Relaxed structures: I41/amd Sn(101) on Fm-3m YB12(111)

5 cells of Sn(101) on 4 of YB12(111), with [1-3-1] along [1-21]; the film is strained by +4.5% and −4.2% in the plane and +0.3% along its normal. The learned potential PET-MAD placed the film on the substrate, for up to three pairs of terminations. DFT then relaxed up to 6 Å on each side of the interface, with the rest of the substrate held and the rest of the film rigid, and the same atoms of each slab alone.

The interface (144 B, 50 Sn and 12 Y atoms), relaxed in r2SCAN+rVV10:
206
Lattice="0 9.1706 0 -10.5893 0 0 0 0 38.4" pbc="T T F"
B -7.942 0.614 6.545
B -2.648 0.614 6.545
B -7.144 1.992 6.549
B -1.849 1.992 6.549
B -5.295 5.2 6.545
B 0 5.2 6.545
B -9.791 6.578 6.549
B -4.496 6.578 6.549
B -8.738 1.995 6.552
B -3.443 1.995 6.552
B -6.091 6.58 6.552
B -0.796 6.58 6.552
Y -5.299 0.004 7.061
Y -0.004 0.004 7.061
Y -7.946 4.589 7.061
Y -2.652 4.589 7.061
B -9.723 2.565 7.76
B -6.161 2.559 7.76
B -4.428 2.565 7.76
B -0.866 2.559 7.76
B -5.298 4.062 7.755
B -0.003 4.062 7.755
B -8.808 7.144 7.76
B -3.514 7.144 7.76
B -7.075 7.15 7.76
B -1.781 7.15 7.76
B -7.945 8.648 7.755
B -2.651 8.648 7.755
B -8.842 0.019 9.21
B -7.046 0.019 9.211
B -3.548 0.019 9.21
B -1.752 0.019 9.211
B -9.7 1.506 9.211
B -6.189 1.505 9.212
B -4.405 1.506 9.211
B -0.894 1.505 9.212
B -8.8 3.057 9.218
B -7.086 3.057 9.215
B -3.506 3.057 9.218
B -1.791 3.057 9.215
B -9.694 4.604 9.211
B -6.195 4.605 9.21
B -4.399 4.604 9.211
B -0.9 4.605 9.21
B -8.836 6.09 9.212
B -7.053 6.091 9.211
B -3.542 6.09 9.212
B -1.758 6.091 9.211
B -9.733 7.642 9.215
B -6.153 7.642 9.218
B -4.438 7.642 9.215
B -0.858 7.642 9.218
B -5.295 2.028 10.666
B 0 2.028 10.666
B -9.698 3.574 10.668
B -6.187 3.574 10.666
B -4.403 3.574 10.668
B -0.892 3.574 10.666
B -7.942 6.613 10.666
B -2.648 6.613 10.666
B -8.834 8.159 10.666
B -7.051 8.159 10.668
B -3.539 8.159 10.666
B -1.756 8.159 10.668
Y -7.942 1.528 11.354
Y -2.647 1.528 11.354
Y -5.295 6.114 11.354
Y 0 6.114 11.354
B -5.295 1.033 12.055
B 0 1.033 12.055
B -8.836 4.069 12.055
B -7.048 4.069 12.055
B -3.542 4.069 12.055
B -1.753 4.069 12.055
B -7.942 5.618 12.055
B -2.647 5.618 12.055
B -9.695 8.654 12.055
B -6.189 8.654 12.055
B -4.4 8.654 12.055
B -0.894 8.654 12.055
B -8.8 0 13.515
B -7.083 0 13.515
B -3.506 0 13.515
B -1.789 0 13.515
B -9.695 1.549 13.515
B -6.189 1.549 13.515
B -4.4 1.549 13.515
B -0.894 1.549 13.515
B -8.836 3.036 13.515
B -7.048 3.036 13.515
B -3.542 3.036 13.515
B -1.753 3.036 13.515
B -9.731 4.585 13.515
B -6.153 4.585 13.515
B -4.436 4.585 13.515
B -0.859 4.585 13.515
B -8.836 6.134 13.515
B -7.048 6.134 13.515
B -3.542 6.134 13.515
B -1.753 6.134 13.515
B -9.695 7.621 13.515
B -6.189 7.621 13.515
B -4.4 7.621 13.515
B -0.894 7.621 13.515
B -9.695 0.515 14.969
B -6.191 0.513 14.959
B -4.401 0.517 14.957
B -0.893 0.519 14.969
B -7.942 3.552 14.974
B -2.646 3.555 14.967
B -8.839 5.099 14.973
B -7.049 5.101 14.976
B -3.539 5.103 14.966
B -1.749 5.099 14.971
B -5.296 8.136 14.961
B -0.001 8.138 14.972
Y -5.294 3.06 15.746
Y -2.641 7.639 15.746
Y -0.001 3.063 15.759
Y -7.947 7.636 15.751
B -7.059 1.016 16.332
B -3.533 1.026 16.326
B -2.648 2.563 16.35
B -4.405 5.597 16.349
B -5.297 7.132 16.337
B -8.836 1.016 16.358
B -1.755 1.023 16.358
B -7.936 2.552 16.359
B -9.694 5.597 16.376
B -6.184 5.592 16.371
B -0.891 5.598 16.369
B -0.002 7.147 16.374
B -6.145 1.522 17.802
B -4.448 1.526 17.791
B -7.035 3.041 17.85
B -3.554 3.063 17.832
B -4.436 4.582 17.849
B -3.528 6.141 17.822
B -6.184 7.679 17.806
B -4.402 7.689 17.79
B -7.034 9.147 17.799
B -8.818 9.154 17.844
B -3.556 9.158 17.791
B -1.768 9.163 17.845
B -9.711 1.54 17.86
B -0.881 1.543 17.866
B -8.834 3.034 17.866
B -1.757 3.052 17.857
B -9.709 4.559 17.875
B -6.171 4.576 17.89
B -0.873 4.564 17.861
B -8.807 6.127 17.871
B -7.065 6.122 17.867
B -1.776 6.138 17.857
B -9.685 7.641 17.865
B -0.905 7.649 17.869
Sn -7.639 1.329 19.649
Sn -2.952 1.365 19.607
Sn -2.705 4.591 19.631
Sn -5.263 6.515 19.629
Sn -10.574 0.065 19.661
Sn -7.898 4.516 19.671
Sn -10.568 6.104 19.687
Sn -5.227 2.562 21.429
Sn -2.851 7.869 21.388
Sn -0.508 2.785 21.476
Sn -6.874 6.155 22.383
Sn -8.825 1.876 23.105
Sn -3.07 3.858 23.085
Sn -0.55 7.44 23.165
Sn -4.669 0.329 23.253
Sn -1.78 0.992 23.611
Sn -6.632 3.609 23.832
Sn -0.039 4.668 23.817
Sn -4.218 6.551 23.759
Sn -8.406 8.268 23.762
Sn -10.457 1.717 25.875
Sn -4.104 3.551 25.875
Sn -8.339 5.385 25.875
Sn -1.986 7.219 25.875
Sn -6.222 9.054 25.875
Sn -3.372 0.676 26.54
Sn -7.608 2.51 26.54
Sn -1.254 4.345 26.54
Sn -5.49 6.179 26.54
Sn -9.726 8.013 26.54
Sn -1.338 1.324 28.796
Sn -5.574 3.158 28.796
Sn -9.809 4.992 28.796
Sn -3.456 6.826 28.796
Sn -7.692 8.661 28.796
Sn -4.806 0.309 29.275
Sn -9.042 2.143 29.275
Sn -2.688 3.977 29.275
Sn -6.924 5.811 29.275
Sn -0.57 7.645 29.275
Sn -2.802 0.897 31.499
Sn -7.038 2.731 31.499
Sn -0.685 4.566 31.499
Sn -4.92 6.4 31.499
Sn -9.156 8.234 31.499
Sn -10.542 1.704 31.906
Sn -4.189 3.538 31.906
Sn -8.424 5.372 31.906
Sn -2.071 7.206 31.906
Sn -6.306 9.04 31.906

The slab of Fm-3m YB12(111) alone (144 B and 12 Y atoms), relaxed in r2SCAN+rVV10:
156
Lattice="0 9.1706 0 -10.5893 0 0 0 0 25.6" pbc="T T F"
B -7.942 0.614 7.047
B -2.648 0.614 7.047
B -5.295 5.2 7.047
B 0 5.2 7.047
B -8.738 1.995 7.054
B -7.144 1.992 7.051
B -3.443 1.995 7.054
B -1.849 1.992 7.051
B -9.791 6.578 7.051
B -6.091 6.58 7.054
B -4.496 6.578 7.051
B -0.796 6.58 7.054
Y -5.299 0.004 7.563
Y -0.004 0.004 7.563
Y -7.946 4.589 7.563
Y -2.652 4.589 7.563
B -9.723 2.565 8.262
B -6.161 2.559 8.262
B -4.428 2.565 8.262
B -0.866 2.559 8.262
B -5.298 4.062 8.257
B -0.003 4.062 8.257
B -8.808 7.144 8.262
B -3.514 7.144 8.262
B -7.075 7.15 8.262
B -1.781 7.15 8.262
B -7.945 8.648 8.257
B -2.651 8.648 8.257
B -8.842 0.019 9.713
B -7.046 0.019 9.713
B -3.548 0.019 9.713
B -1.752 0.019 9.713
B -9.7 1.506 9.713
B -6.189 1.505 9.714
B -4.405 1.506 9.713
B -0.894 1.505 9.714
B -8.8 3.057 9.72
B -7.086 3.057 9.717
B -3.506 3.057 9.72
B -1.791 3.057 9.717
B -9.694 4.604 9.713
B -6.195 4.605 9.713
B -4.399 4.604 9.713
B -0.9 4.605 9.713
B -8.836 6.09 9.714
B -7.053 6.091 9.713
B -3.542 6.09 9.714
B -1.758 6.091 9.713
B -9.733 7.642 9.717
B -6.153 7.642 9.72
B -4.438 7.642 9.717
B -0.858 7.642 9.72
B -5.295 2.028 11.168
B 0 2.028 11.168
B -9.698 3.574 11.171
B -6.187 3.574 11.168
B -4.403 3.574 11.171
B -0.892 3.574 11.168
B -7.942 6.613 11.168
B -2.648 6.613 11.168
B -8.834 8.159 11.168
B -7.051 8.159 11.171
B -3.539 8.159 11.168
B -1.756 8.159 11.171
Y -7.942 1.528 11.856
Y -2.647 1.528 11.856
Y -5.295 6.114 11.856
Y 0 6.114 11.856
B -5.295 1.033 12.557
B 0 1.033 12.557
B -8.836 4.069 12.557
B -7.048 4.069 12.557
B -3.542 4.069 12.557
B -1.753 4.069 12.557
B -7.942 5.618 12.557
B -2.647 5.618 12.557
B -9.695 8.654 12.557
B -6.189 8.654 12.557
B -4.4 8.654 12.557
B -0.894 8.654 12.557
B -8.8 0 14.017
B -7.083 0 14.017
B -3.506 0 14.017
B -1.789 0 14.017
B -9.695 1.549 14.017
B -6.189 1.549 14.017
B -4.4 1.549 14.017
B -0.894 1.549 14.017
B -8.836 3.036 14.017
B -7.048 3.036 14.017
B -3.542 3.036 14.017
B -1.753 3.036 14.017
B -9.731 4.585 14.017
B -6.153 4.585 14.017
B -4.436 4.585 14.017
B -0.859 4.585 14.017
B -8.836 6.134 14.017
B -7.048 6.134 14.017
B -3.542 6.134 14.017
B -1.753 6.134 14.017
B -9.695 7.621 14.017
B -6.189 7.621 14.017
B -4.4 7.621 14.017
B -0.894 7.621 14.017
B -9.66 0.48 15.463
B -6.139 0.494 15.468
B -4.352 0.513 15.488
B -0.854 0.554 15.455
B -7.99 3.52 15.495
B -2.632 3.573 15.458
B -8.887 5.097 15.492
B -7.098 5.077 15.469
B -3.576 5.065 15.464
B -1.795 5.142 15.454
B -5.249 8.107 15.493
B -0.015 8.159 15.458
Y -5.314 3.047 16.182
Y -10.586 3.106 16.169
Y -7.915 7.633 16.182
Y -2.649 7.694 16.173
B -1.675 1.158 16.842
B -6.191 5.54 16.848
B -0.974 5.752 16.839
B -8.736 0.875 16.869
B -7.039 0.954 16.852
B -3.465 1.04 16.911
B -7.97 2.488 16.925
B -2.565 2.603 16.869
B -4.492 5.465 16.871
B -9.779 5.619 16.921
B -5.274 7.076 16.919
B -0.083 7.192 16.87
B -0.527 0.877 18.143
B -2.11 5.46 18.149
B -9.641 0.114 18.235
B -2.185 3.776 18.17
B -3.587 4.694 18.243
B -0.453 8.365 18.184
B -6.488 0.063 18.267
B -9.488 1.715 18.28
B -6.723 4.65 18.259
B -0.687 4.709 18.336
B -3.734 6.295 18.292
B -3.559 0.028 18.404
B -1.942 0.117 18.354
B -4.451 1.593 18.352
B -6.165 1.677 18.378
B -3.553 2.945 18.396
B -7.04 3.06 18.422
B -8.825 3.19 18.408
B -9.66 4.617 18.42
B -8.772 6.182 18.356
B -7.059 6.261 18.379
B -9.675 7.532 18.39
B -6.182 7.645 18.426
B -4.399 7.773 18.395

The strained slab of I41/amd Sn(101) alone (50 Sn atoms), relaxed in r2SCAN+rVV10:
50
Lattice="0 9.1706 0 -10.5893 0 0 0 0 25.6" pbc="T T F"
Sn -3.329 0.702 7.177
Sn -7.577 2.529 7.171
Sn -1.21 4.373 7.183
Sn -5.455 6.199 7.17
Sn -9.686 8.037 7.182
Sn -0.504 1.495 7.503
Sn -4.752 3.322 7.514
Sn -8.973 5.162 7.507
Sn -2.631 6.994 7.508
Sn -6.86 8.826 7.513
Sn -4.929 0.275 9.75
Sn -9.166 2.108 9.747
Sn -2.813 3.943 9.748
Sn -7.046 5.778 9.748
Sn -0.697 7.61 9.748
Sn -2 1.103 10.226
Sn -6.24 2.937 10.232
Sn -10.473 4.771 10.229
Sn -4.119 6.606 10.229
Sn -8.358 8.439 10.232
Sn -10.557 1.705 12.467
Sn -4.204 3.539 12.467
Sn -8.439 5.373 12.467
Sn -2.086 7.207 12.467
Sn -6.322 9.041 12.467
Sn -3.472 0.664 13.132
Sn -7.708 2.498 13.132
Sn -1.354 4.332 13.132
Sn -5.59 6.166 13.132
Sn -9.825 8 13.132
Sn -1.438 1.312 15.388
Sn -5.674 3.146 15.388
Sn -9.909 4.98 15.388
Sn -3.556 6.814 15.388
Sn -7.792 8.648 15.388
Sn -4.906 0.296 15.867
Sn -9.142 2.13 15.867
Sn -2.788 3.965 15.867
Sn -7.024 5.799 15.867
Sn -0.67 7.633 15.867
Sn -2.902 0.885 18.091
Sn -7.138 2.719 18.091
Sn -0.784 4.553 18.091
Sn -5.02 6.387 18.091
Sn -9.256 8.222 18.091
Sn -0.053 1.691 18.498
Sn -4.288 3.525 18.498
Sn -8.524 5.359 18.498
Sn -2.171 7.193 18.498
Sn -6.406 9.027 18.498

The interface (144 B, 50 Sn and 12 Y atoms), relaxed in r2SCAN+rVV10:
206
Lattice="0 9.1706 0 -10.5893 0 0 0 0 38.4" pbc="T T F"
B -9.963 1.36 6.644
B -4.668 1.36 6.644
B -6.452 4.444 6.643
B -1.157 4.444 6.643
B -7.316 5.945 6.644
B -2.021 5.945 6.644
B -9.099 9.03 6.643
B -3.804 9.03 6.643
B -6.405 1.399 6.868
B -1.11 1.399 6.868
B -9.076 2.82 6.938
B -3.781 2.82 6.938
B -7.268 2.916 6.879
B -1.973 2.916 6.879
B -10.037 4.482 6.931
B -4.742 4.482 6.931
B -9.052 5.984 6.868
B -3.757 5.984 6.868
B -6.428 7.405 6.938
B -1.134 7.405 6.938
B -9.915 7.501 6.879
B -4.62 7.501 6.879
B -7.39 9.068 6.931
B -2.095 9.068 6.931
B -10.542 2.038 8.252
B -5.247 2.038 8.252
B -6.149 3.621 8.256
B -0.855 3.621 8.256
B -7.894 6.624 8.252
B -2.6 6.624 8.252
B -8.797 8.206 8.256
B -3.502 8.206 8.256
B -9.703 3.568 8.371
B -4.408 3.568 8.371
B -7.056 8.153 8.371
B -1.761 8.153 8.371
Y -7.966 1.516 9.021
Y -2.671 1.516 9.021
Y -5.318 6.101 9.021
Y -0.024 6.101 9.021
B -10.58 1.037 9.671
B -5.285 1.037 9.671
B -8.816 4.08 9.715
B -7.039 4.088 9.673
B -3.522 4.08 9.715
B -1.744 4.088 9.673
B -7.933 5.622 9.671
B -2.638 5.622 9.671
B -9.686 8.673 9.673
B -6.169 8.665 9.715
B -4.391 8.673 9.673
B -0.874 8.665 9.715
B -8.8 0 11.143
B -7.083 0 11.143
B -3.506 0 11.143
B -1.789 0 11.143
B -9.695 1.549 11.143
B -6.189 1.549 11.143
B -4.4 1.549 11.143
B -0.894 1.549 11.143
B -8.836 3.036 11.143
B -7.048 3.036 11.143
B -3.542 3.036 11.143
B -1.753 3.036 11.143
B -9.731 4.585 11.143
B -6.153 4.585 11.143
B -4.436 4.585 11.143
B -0.859 4.585 11.143
B -8.836 6.134 11.143
B -7.048 6.134 11.143
B -3.542 6.134 11.143
B -1.753 6.134 11.143
B -9.695 7.621 11.143
B -6.189 7.621 11.143
B -4.4 7.621 11.143
B -0.894 7.621 11.143
B -9.695 0.516 12.604
B -6.189 0.516 12.604
B -4.4 0.516 12.604
B -0.894 0.516 12.604
B -7.942 3.553 12.604
B -2.647 3.553 12.604
B -8.836 5.102 12.604
B -7.048 5.102 12.604
B -3.542 5.102 12.604
B -1.753 5.102 12.604
B -5.295 8.138 12.604
B 0 8.138 12.604
Y -5.295 3.057 13.305
Y 0 3.057 13.305
Y -7.942 7.642 13.305
Y -2.647 7.642 13.305
B -8.84 1.007 14.012
B -7.053 1.014 14.003
B -3.544 1.012 13.999
B -1.754 1.018 13.995
B -7.945 2.567 14.003
B -2.649 2.561 13.993
B -9.699 5.597 13.993
B -6.189 5.595 14.003
B -4.399 5.6 13.998
B -0.898 5.606 13.992
B -10.582 7.154 13.988
B -5.295 7.151 14.002
B -1.759 3.081 15.448
B -4.401 4.559 15.446
B -0.903 4.566 15.446
B -8.794 6.12 15.433
B -1.8 6.109 15.444
B -0.903 7.667 15.428
B -1.757 9.149 15.445
B -9.744 1.533 15.455
B -6.162 1.527 15.462
B -4.446 1.522 15.461
B -0.867 1.525 15.468
B -8.837 3.084 15.463
B -7.057 3.084 15.476
B -3.539 3.072 15.462
B -9.691 4.579 15.475
B -6.193 4.576 15.477
B -7.082 6.121 15.459
B -3.515 6.109 15.47
B -9.714 7.668 15.473
B -6.187 7.67 15.466
B -4.407 7.665 15.473
B -8.848 9.161 15.498
B -7.051 9.156 15.476
B -3.553 9.152 15.457
B -2.642 0.492 16.895
B -8.858 2.03 16.911
B -7.08 2.037 16.923
B -3.531 2.003 16.92
B -1.775 2.049 16.915
B -5.256 5.091 16.91
B -0.045 5.095 16.913
B -9.713 6.58 16.884
B -6.16 6.603 16.927
B -4.388 6.641 16.95
B -0.89 6.643 16.873
B -7.936 0.508 16.955
Y -7.955 4.583 17.602
Y -2.651 4.611 17.567
Y -5.28 9.167 17.603
Y -10.588 0.003 17.652
B -4.511 2.537 18.168
B -6.181 2.637 18.207
B -0.079 3.976 18.165
B -5.263 4.052 18.233
B -8.84 7.132 18.204
B -7.169 7.095 18.178
B -1.723 7.156 18.245
B -7.965 8.564 18.231
B -0.878 2.503 18.296
B -9.742 2.574 18.253
B -3.415 7.156 18.262
B -2.575 8.66 18.254
Sn -0.141 6.657 19.983
Sn -2.194 1.059 20.061
Sn -8.432 2.65 20.227
Sn -4.429 4.629 20.374
Sn -6.799 8.313 20.41
Sn -1.423 3.913 20.517
Sn -5.544 1.851 20.552
Sn -3.898 7.54 20.59
Sn -7.993 5.616 20.796
Sn -10.064 0.239 21.14
Sn -1.646 6.932 22.663
Sn -10.212 3.26 22.873
Sn -3.721 1.454 23.028
Sn -5.936 5.095 23.074
Sn -7.995 8.736 23.179
Sn -0.968 0.544 23.735
Sn -7.316 2.463 23.733
Sn -3.044 4.351 23.683
Sn -9.412 6.088 23.688
Sn -5.096 7.971 23.683
Sn -5.191 1.759 25.839
Sn -0.955 3.593 25.839
Sn -7.309 5.427 25.839
Sn -3.073 7.261 25.839
Sn -9.427 9.095 25.839
Sn -2.342 0.965 26.503
Sn -8.695 2.799 26.503
Sn -4.459 4.633 26.503
Sn -0.224 6.468 26.503
Sn -6.577 8.302 26.503
Sn -0.307 0.318 28.759
Sn -6.661 2.152 28.759
Sn -2.425 3.986 28.759
Sn -8.779 5.82 28.759
Sn -4.543 7.654 28.759
Sn -3.776 1.333 29.238
Sn -10.129 3.167 29.238
Sn -5.893 5.001 29.238
Sn -1.658 6.835 29.238
Sn -8.011 8.669 29.238
Sn -1.772 0.744 31.462
Sn -8.125 2.578 31.462
Sn -3.89 4.412 31.462
Sn -10.243 6.247 31.462
Sn -6.008 8.081 31.462
Sn -5.276 1.772 31.869
Sn -1.04 3.606 31.869
Sn -7.394 5.441 31.869
Sn -3.158 7.275 31.869
Sn -9.512 9.109 31.869
